Relaxed crystal structures

TiCoB (Pnma), relaxed in PBE:
{"group": "Pnma", "cell": {"a": 5.696, "b": 3.279, "c": 6.664}, "sites": [["Ti", "4c", 0.028, 0.25, 0.1819], ["Co", "4c", 0.1527, 0.25, 0.5626], ["B", "4c", 0.2793, 0.25, 0.8784]]}

TiBeB (Pnma), relaxed in PBE:
{"group": "Pnma", "cell": {"a": 5.544, "b": 3.228, "c": 6.5}, "sites": [["Ti", "4c", 0.0153, 0.25, 0.1811], ["Be", "4c", 0.1446, 0.25, 0.5556], ["B", "4c", 0.2787, 0.25, 0.8951]]}

IrBe2 (Pnma), relaxed in PBE:
{"group": "Pnma", "cell": {"a": 4.61, "b": 3.642, "c": 7.211}, "sites": [["Be", "4c", 0.1942, 0.25, 0.1884], ["Be", "4c", 0.1359, 0.25, 0.5262], ["Ir", "4c", 0.139, 0.25, 0.8654]]}

MgIrBe (Pnma), relaxed in PBE:
{"group": "Pnma", "cell": {"a": 6.286, "b": 3.868, "c": 6.798}, "sites": [["Mg", "4c", -0.0141, 0.25, 0.1795], ["Be", "4c", 0.1997, 0.25, 0.6072], ["Ir", "4c", 0.3323, 0.25, 0.9269]]}
